Relaxed structures from a DFT study of Ir(CH2CHCCH2)Cp adsorbed on Ir(211)

They can include metastable forms and reference structures, such as a clean host or a free molecule. Learned potentials proposed many of the starting structures, and made any amorphous part.

A slab (C9H10Ir121), relaxed in rev-vdW-DF2 with the first 60 atoms held:
140
Lattice="13.643 0 0 -2.7286 13.3674 0 0 0 25" pbc="T T F"
Ir 6.822 0 6
Ir -0.273 1.337 6
Ir 6.276 2.674 6
Ir -0.819 4.01 6
Ir 5.73 5.347 6
Ir -1.364 6.684 6
Ir 5.184 8.02 6
Ir -1.91 9.357 6
Ir 4.639 10.694 6
Ir -2.456 12.031 6
Ir 2.183 0.446 6.788
Ir 8.732 1.782 6.788
Ir 1.637 3.119 6.788
Ir 8.186 4.456 6.788
Ir 1.091 5.792 6.788
Ir 7.64 7.129 6.788
Ir 0.546 8.466 6.788
Ir 7.094 9.803 6.788
Ir 0 11.139 6.788
Ir 6.549 12.476 6.788
Ir 11.187 0.891 7.575
Ir 4.093 2.228 7.575
Ir 10.642 3.565 7.575
Ir 3.547 4.901 7.575
Ir 10.096 6.238 7.575
Ir 3.002 7.575 7.575
Ir 9.55 8.912 7.575
Ir 2.456 10.248 7.575
Ir 9.004 11.585 7.575
Ir 1.91 12.922 7.575
Ir 0 0 8.363
Ir 6.549 1.337 8.363
Ir -0.546 2.674 8.363
Ir 6.003 4.01 8.363
Ir -1.091 5.347 8.363
Ir 5.457 6.684 8.363
Ir -1.637 8.02 8.363
Ir 4.912 9.357 8.363
Ir -2.183 10.694 8.363
Ir 4.366 12.031 8.363
Ir 9.004 0.446 9.151
Ir 1.91 1.782 9.151
Ir 8.459 3.119 9.151
Ir 1.364 4.456 9.151
Ir 7.913 5.792 9.151
Ir 0.819 7.129 9.151
Ir 7.367 8.466 9.151
Ir 0.273 9.803 9.151
Ir 6.822 11.139 9.151
Ir -0.273 12.476 9.151
Ir 4.366 0.891 9.938
Ir 10.914 2.228 9.938
Ir 3.82 3.565 9.938
Ir 10.369 4.901 9.938
Ir 3.274 6.238 9.938
Ir 9.823 7.575 9.938
Ir 2.729 8.912 9.938
Ir 9.277 10.248 9.938
Ir 2.183 11.585 9.938
Ir 8.732 12.922 9.938
Ir 13.345 1.335 10.718
Ir 6.253 2.665 10.709
Ir 12.799 4.007 10.717
Ir 5.706 5.345 10.733
Ir 12.262 6.679 10.716
Ir 5.156 8.015 10.726
Ir 11.705 9.352 10.716
Ir 4.612 10.689 10.717
Ir 11.16 12.026 10.717
Ir 4.068 13.361 10.713
Ir 2.149 0.446 11.457
Ir 8.699 1.78 11.455
Ir 1.61 3.121 11.46
Ir 8.157 4.464 11.481
Ir 1.062 5.786 11.462
Ir 7.608 7.115 11.487
Ir 0.511 8.46 11.455
Ir 7.062 9.795 11.456
Ir -0.037 11.135 11.454
Ir 6.515 12.471 11.455
Ir 10.642 3.571 12.249
Ir 11.193 0.904 12.263
Ir 4.09 2.245 12.272
Ir 3.538 4.907 12.28
Ir 10.089 6.229 12.277
Ir 3.001 7.55 12.293
Ir 9.553 8.898 12.274
Ir 2.467 10.244 12.267
Ir 9.012 11.581 12.261
Ir 1.917 12.934 12.263
Ir 6.553 1.337 13.132
Ir -0.543 2.675 13.144
Ir 6.01 3.974 13.108
Ir 12.539 5.346 13.141
Ir 11.994 8.024 13.128
Ir 4.913 9.357 13.136
Ir 11.458 10.699 13.133
Ir 4.362 12.032 13.13
Ir 10.898 13.361 13.134
Ir 5.444 6.708 13.176
Ir 8.989 0.444 13.784
Ir 1.894 1.777 13.774
Ir 8.464 3.091 13.773
Ir 1.323 4.441 13.76
Ir 0.772 7.145 13.768
Ir 7.349 8.511 13.784
Ir 0.243 9.808 13.775
Ir 6.801 11.149 13.784
Ir -0.3 12.48 13.777
Ir 7.832 5.804 13.96
Ir 4.266 0.854 14.506
Ir 10.831 2.219 14.504
Ir 2.604 8.927 14.501
Ir 9.183 10.257 14.504
Ir 2.068 11.57 14.496
Ir 8.633 12.909 14.499
Ir 3.776 3.534 14.603
Ir 10.305 4.852 14.58
Ir 9.807 7.634 14.559
Ir 3.146 6.271 14.66
Ir 5.649 5.225 15.396
C 9.582 6.047 16.047
C 8.106 6.014 16.189
H 7.759 3.887 16.48
C 2.413 5.306 16.501
C 3.178 4.03 16.619
H 1.325 5.335 16.569
H 7.72 6.975 16.569
C 10.339 7.122 16.612
C 7.308 4.872 16.677
H 11.427 7.04 16.681
C 3.272 6.41 16.84
H 2.676 3.149 17.032
C 4.506 4.423 17.136
C 4.583 5.855 17.223
H 2.921 7.375 17.204
H 9.871 7.767 17.365
H 5.144 3.722 17.674
H 6.992 4.969 17.727
H 5.28 6.41 17.852

A slab (C9H10Ir121), relaxed in rev-vdW-DF2 with the first 60 atoms held:
140
Lattice="13.643 0 0 -2.7286 13.3674 0 0 0 25" pbc="T T F"
Ir 6.822 0 6
Ir -0.273 1.337 6
Ir 6.276 2.674 6
Ir -0.819 4.01 6
Ir 5.73 5.347 6
Ir -1.364 6.684 6
Ir 5.184 8.02 6
Ir -1.91 9.357 6
Ir 4.639 10.694 6
Ir -2.456 12.031 6
Ir 2.183 0.446 6.788
Ir 8.732 1.782 6.788
Ir 1.637 3.119 6.788
Ir 8.186 4.456 6.788
Ir 1.091 5.792 6.788
Ir 7.64 7.129 6.788
Ir 0.546 8.466 6.788
Ir 7.094 9.803 6.788
Ir 0 11.139 6.788
Ir 6.549 12.476 6.788
Ir 11.187 0.891 7.575
Ir 4.093 2.228 7.575
Ir 10.642 3.565 7.575
Ir 3.547 4.901 7.575
Ir 10.096 6.238 7.575
Ir 3.002 7.575 7.575
Ir 9.55 8.912 7.575
Ir 2.456 10.248 7.575
Ir 9.004 11.585 7.575
Ir 1.91 12.922 7.575
Ir 0 0 8.363
Ir 6.549 1.337 8.363
Ir -0.546 2.674 8.363
Ir 6.003 4.01 8.363
Ir -1.091 5.347 8.363
Ir 5.457 6.684 8.363
Ir -1.637 8.02 8.363
Ir 4.912 9.357 8.363
Ir -2.183 10.694 8.363
Ir 4.366 12.031 8.363
Ir 9.004 0.446 9.151
Ir 1.91 1.782 9.151
Ir 8.459 3.119 9.151
Ir 1.364 4.456 9.151
Ir 7.913 5.792 9.151
Ir 0.819 7.129 9.151
Ir 7.367 8.466 9.151
Ir 0.273 9.803 9.151
Ir 6.822 11.139 9.151
Ir -0.273 12.476 9.151
Ir 4.366 0.891 9.938
Ir 10.914 2.228 9.938
Ir 3.82 3.565 9.938
Ir 10.369 4.901 9.938
Ir 3.274 6.238 9.938
Ir 9.823 7.575 9.938
Ir 2.729 8.912 9.938
Ir 9.277 10.248 9.938
Ir 2.183 11.585 9.938
Ir 8.732 12.922 9.938
Ir 13.346 1.335 10.72
Ir 6.252 2.664 10.71
Ir 12.799 4.006 10.718
Ir 5.701 5.344 10.728
Ir 12.266 6.68 10.717
Ir 5.155 8.019 10.719
Ir 11.702 9.352 10.721
Ir 4.611 10.691 10.716
Ir 11.16 12.026 10.719
Ir 4.067 13.36 10.714
Ir 2.148 0.446 11.459
Ir 8.7 1.777 11.453
Ir 1.611 3.121 11.463
Ir 8.156 4.458 11.464
Ir 1.063 5.786 11.465
Ir 7.605 7.12 11.47
Ir 0.51 8.458 11.458
Ir 7.062 9.797 11.454
Ir -0.039 11.133 11.456
Ir 6.517 12.47 11.456
Ir 11.195 0.905 12.266
Ir 4.088 2.244 12.274
Ir 10.651 3.569 12.256
Ir 3.539 4.907 12.277
Ir 10.097 6.228 12.276
Ir 3.002 7.552 12.293
Ir 9.553 8.893 12.288
Ir 2.463 10.244 12.265
Ir 9.012 11.582 12.263
Ir 1.914 12.933 12.262
Ir 6.552 1.335 13.134
Ir -0.539 2.679 13.149
Ir 6.005 3.97 13.115
Ir 12.543 5.346 13.142
Ir 11.983 8.021 13.127
Ir 4.907 9.357 13.132
Ir 11.454 10.7 13.139
Ir 4.362 12.032 13.132
Ir 10.902 13.365 13.137
Ir 5.45 6.71 13.155
Ir 8.988 0.44 13.783
Ir 1.904 1.786 13.781
Ir 8.457 3.089 13.771
Ir 1.332 4.446 13.766
Ir 7.841 5.776 13.794
Ir 0.781 7.144 13.775
Ir 7.337 8.508 13.787
Ir 0.241 9.807 13.778
Ir 6.8 11.146 13.785
Ir -0.299 12.479 13.779
Ir 4.271 0.852 14.507
Ir 10.823 2.22 14.505
Ir 2.607 8.93 14.501
Ir 9.175 10.254 14.508
Ir 2.069 11.571 14.496
Ir 8.63 12.909 14.501
Ir 3.804 3.552 14.599
Ir 10.254 4.857 14.588
Ir 3.18 6.271 14.65
Ir 9.736 7.589 14.569
Ir 5.755 5.317 15.406
C 9.651 6.062 16.129
H 7.866 3.941 16.47
C 2.467 5.33 16.508
H 11.603 7.009 16.463
C 10.522 7.165 16.504
C 3.222 4.047 16.613
H 1.381 5.371 16.591
C 8.32 6.024 16.679
C 7.435 4.903 16.78
C 3.344 6.421 16.835
H 2.72 3.168 17.03
C 4.561 4.42 17.105
C 4.654 5.854 17.207
H 8.027 6.925 17.239
H 3.01 7.394 17.194
H 10.191 7.862 17.285
H 5.197 3.703 17.619
H 6.942 4.859 17.759
H 5.333 6.388 17.875

A slab (C9H10Ir121), relaxed in rev-vdW-DF2 with the first 60 atoms held:
140
Lattice="13.643 0 0 -2.7286 13.3674 0 0 0 25" pbc="T T F"
Ir 6.822 0 6
Ir -0.273 1.337 6
Ir 6.276 2.674 6
Ir -0.819 4.01 6
Ir 5.73 5.347 6
Ir -1.364 6.684 6
Ir 5.184 8.02 6
Ir -1.91 9.357 6
Ir 4.639 10.694 6
Ir -2.456 12.031 6
Ir 2.183 0.446 6.788
Ir 8.732 1.782 6.788
Ir 1.637 3.119 6.788
Ir 8.186 4.456 6.788
Ir 1.091 5.792 6.788
Ir 7.64 7.129 6.788
Ir 0.546 8.466 6.788
Ir 7.094 9.803 6.788
Ir 0 11.139 6.788
Ir 6.549 12.476 6.788
Ir 11.187 0.891 7.575
Ir 4.093 2.228 7.575
Ir 10.642 3.565 7.575
Ir 3.547 4.901 7.575
Ir 10.096 6.238 7.575
Ir 3.002 7.575 7.575
Ir 9.55 8.912 7.575
Ir 2.456 10.248 7.575
Ir 9.004 11.585 7.575
Ir 1.91 12.922 7.575
Ir 0 0 8.363
Ir 6.549 1.337 8.363
Ir -0.546 2.674 8.363
Ir 6.003 4.01 8.363
Ir -1.091 5.347 8.363
Ir 5.457 6.684 8.363
Ir -1.637 8.02 8.363
Ir 4.912 9.357 8.363
Ir -2.183 10.694 8.363
Ir 4.366 12.031 8.363
Ir 9.004 0.446 9.151
Ir 1.91 1.782 9.151
Ir 8.459 3.119 9.151
Ir 1.364 4.456 9.151
Ir 7.913 5.792 9.151
Ir 0.819 7.129 9.151
Ir 7.367 8.466 9.151
Ir 0.273 9.803 9.151
Ir 6.822 11.139 9.151
Ir -0.273 12.476 9.151
Ir 4.366 0.891 9.938
Ir 10.914 2.228 9.938
Ir 3.82 3.565 9.938
Ir 10.369 4.901 9.938
Ir 3.274 6.238 9.938
Ir 9.823 7.575 9.938
Ir 2.729 8.912 9.938
Ir 9.277 10.248 9.938
Ir 2.183 11.585 9.938
Ir 8.732 12.922 9.938
Ir 13.34 1.332 10.72
Ir 6.248 2.668 10.721
Ir 12.796 4.002 10.715
Ir 5.703 5.343 10.719
Ir 12.25 6.674 10.71
Ir 5.161 8.021 10.721
Ir 11.71 9.345 10.709
Ir 4.612 10.693 10.725
Ir 11.164 12.029 10.728
Ir 4.076 13.36 10.723
Ir 1.055 5.784 11.448
Ir 0.512 8.459 11.443
Ir 2.156 0.44 11.474
Ir 8.696 1.773 11.459
Ir 1.607 3.111 11.454
Ir 8.146 4.449 11.455
Ir 7.605 7.131 11.46
Ir 7.067 9.806 11.463
Ir -0.028 11.145 11.467
Ir 6.531 12.47 11.46
Ir 11.188 0.86 12.297
Ir 4.102 2.206 12.287
Ir 10.646 3.556 12.266
Ir 3.555 4.896 12.263
Ir 10.093 6.244 12.259
Ir 3.009 7.582 12.252
Ir 9.549 8.928 12.273
Ir 2.455 10.271 12.277
Ir 9.002 11.589 12.284
Ir 1.915 12.922 12.28
Ir 6.534 1.334 13.134
Ir 13.093 2.669 13.131
Ir 6.001 4.008 13.135
Ir 12.542 5.339 13.129
Ir 5.446 6.68 13.137
Ir 11.992 8.002 13.126
Ir 11.465 10.651 13.101
Ir 0.001 0.016 13.154
Ir 4.916 9.359 13.152
Ir 4.359 12.035 13.156
Ir 0.258 9.71 13.746
Ir 8.967 0.454 13.777
Ir 1.876 1.83 13.771
Ir 8.433 3.123 13.781
Ir 1.33 4.464 13.775
Ir 7.883 5.794 13.778
Ir 0.792 7.113 13.776
Ir 7.36 8.47 13.782
Ir 6.792 11.13 13.771
Ir -0.331 12.499 13.904
Ir 10.797 2.24 14.502
Ir 3.713 3.602 14.495
Ir 10.255 4.886 14.496
Ir 3.167 6.227 14.495
Ir 9.727 7.534 14.506
Ir 2.638 8.865 14.501
Ir 4.292 0.972 14.601
Ir 9.26 10.227 14.611
Ir 2.041 11.499 14.558
Ir 8.656 12.955 14.664
Ir 11.199 11.947 15.393
C 0.4 12.012 15.809
H -0.695 10.196 16.292
C 1.239 13.06 16.416
C -0.675 11.281 16.49
C 8.003 12.013 16.543
C 3.57 1.064 16.606
H 2.5 1.295 16.621
H 6.917 12.042 16.634
C 8.771 10.737 16.651
C 8.87 13.117 16.855
H 2.099 12.705 17.006
H 8.275 9.861 17.084
C 10.109 11.133 17.15
H 11.254 0.723 17.204
C 10.186 12.565 17.231
H 4.18 1.673 17.28
H -0.756 11.501 17.568
H 10.752 10.437 17.688
H 10.892 13.117 17.854

A slab (C9H10Ir121), relaxed in rev-vdW-DF2 with the first 60 atoms held:
140
Lattice="13.643 0 0 -2.7286 13.3674 0 0 0 25" pbc="T T F"
Ir 6.822 0 6
Ir -0.273 1.337 6
Ir 6.276 2.674 6
Ir -0.819 4.01 6
Ir 5.73 5.347 6
Ir -1.364 6.684 6
Ir 5.184 8.02 6
Ir -1.91 9.357 6
Ir 4.639 10.694 6
Ir -2.456 12.031 6
Ir 2.183 0.446 6.788
Ir 8.732 1.782 6.788
Ir 1.637 3.119 6.788
Ir 8.186 4.456 6.788
Ir 1.091 5.792 6.788
Ir 7.64 7.129 6.788
Ir 0.546 8.466 6.788
Ir 7.094 9.803 6.788
Ir 0 11.139 6.788
Ir 6.549 12.476 6.788
Ir 11.187 0.891 7.575
Ir 4.093 2.228 7.575
Ir 10.642 3.565 7.575
Ir 3.547 4.901 7.575
Ir 10.096 6.238 7.575
Ir 3.002 7.575 7.575
Ir 9.55 8.912 7.575
Ir 2.456 10.248 7.575
Ir 9.004 11.585 7.575
Ir 1.91 12.922 7.575
Ir 0 0 8.363
Ir 6.549 1.337 8.363
Ir -0.546 2.674 8.363
Ir 6.003 4.01 8.363
Ir -1.091 5.347 8.363
Ir 5.457 6.684 8.363
Ir -1.637 8.02 8.363
Ir 4.912 9.357 8.363
Ir -2.183 10.694 8.363
Ir 4.366 12.031 8.363
Ir 9.004 0.446 9.151
Ir 1.91 1.782 9.151
Ir 8.459 3.119 9.151
Ir 1.364 4.456 9.151
Ir 7.913 5.792 9.151
Ir 0.819 7.129 9.151
Ir 7.367 8.466 9.151
Ir 0.273 9.803 9.151
Ir 6.822 11.139 9.151
Ir -0.273 12.476 9.151
Ir 4.366 0.891 9.938
Ir 10.914 2.228 9.938
Ir 3.82 3.565 9.938
Ir 10.369 4.901 9.938
Ir 3.274 6.238 9.938
Ir 9.823 7.575 9.938
Ir 2.729 8.912 9.938
Ir 9.277 10.248 9.938
Ir 2.183 11.585 9.938
Ir 8.732 12.922 9.938
Ir 13.34 1.329 10.725
Ir 6.246 2.666 10.728
Ir 12.794 4.008 10.714
Ir 5.705 5.341 10.722
Ir 12.249 6.675 10.714
Ir 5.161 8.019 10.723
Ir 11.708 9.348 10.709
Ir 4.612 10.688 10.726
Ir 11.16 12.023 10.724
Ir 4.08 13.362 10.72
Ir 1.056 5.785 11.449
Ir 2.152 0.438 11.455
Ir 8.703 1.768 11.462
Ir 1.605 3.111 11.453
Ir 8.149 4.445 11.456
Ir 7.608 7.128 11.461
Ir 0.511 8.461 11.452
Ir 7.069 9.8 11.463
Ir -0.031 11.134 11.459
Ir 6.528 12.467 11.457
Ir 11.185 0.885 12.268
Ir 4.109 2.202 12.304
Ir 10.642 3.556 12.266
Ir 3.556 4.892 12.258
Ir 10.092 6.245 12.265
Ir 3.008 7.587 12.257
Ir 9.55 8.933 12.287
Ir 2.46 10.269 12.295
Ir 8.997 11.583 12.277
Ir 1.929 12.924 12.295
Ir 13.626 0.038 13.122
Ir 6.548 1.33 13.133
Ir 13.081 2.682 13.126
Ir 5.998 4.001 13.148
Ir 12.539 5.348 13.137
Ir 5.449 6.681 13.137
Ir 11.99 8.016 13.126
Ir 4.372 12.04 13.139
Ir 4.919 9.363 13.161
Ir 11.456 10.679 13.161
Ir -0.324 12.465 13.73
Ir 9.002 0.434 13.791
Ir 1.866 1.838 13.768
Ir 8.432 3.118 13.785
Ir 1.327 4.465 13.776
Ir 7.886 5.782 13.782
Ir 0.789 7.11 13.775
Ir 7.357 8.463 13.784
Ir 0.247 9.734 13.764
Ir 6.792 11.131 13.777
Ir 10.812 2.215 14.506
Ir 3.704 3.585 14.506
Ir 10.263 4.876 14.502
Ir 3.168 6.216 14.496
Ir 9.724 7.525 14.509
Ir 2.635 8.845 14.5
Ir 4.188 0.863 14.591
Ir 9.271 10.214 14.616
Ir 2.011 11.528 14.574
Ir 8.643 12.906 14.617
Ir -2.247 12.201 15.434
H 12.952 1.138 16.306
C 0.874 11.47 16.44
C 9.108 11.983 16.373
C 3.162 0.434 16.484
C -0.284 12.456 16.522
H 7.485 10.552 16.596
C 8.576 10.644 16.594
C 2.126 12.161 16.648
C 4.578 0.245 16.66
C 13.526 0.37 16.835
H 2.655 1.333 16.834
H 0.715 10.442 16.771
H 5.254 0.964 17.125
H 3.01 11.731 17.122
C 10.17 12.505 17.197
H 9.057 10.047 17.383
H 0.665 0.751 17.495
H -0.738 12.326 17.527
H 10.455 11.959 18.105
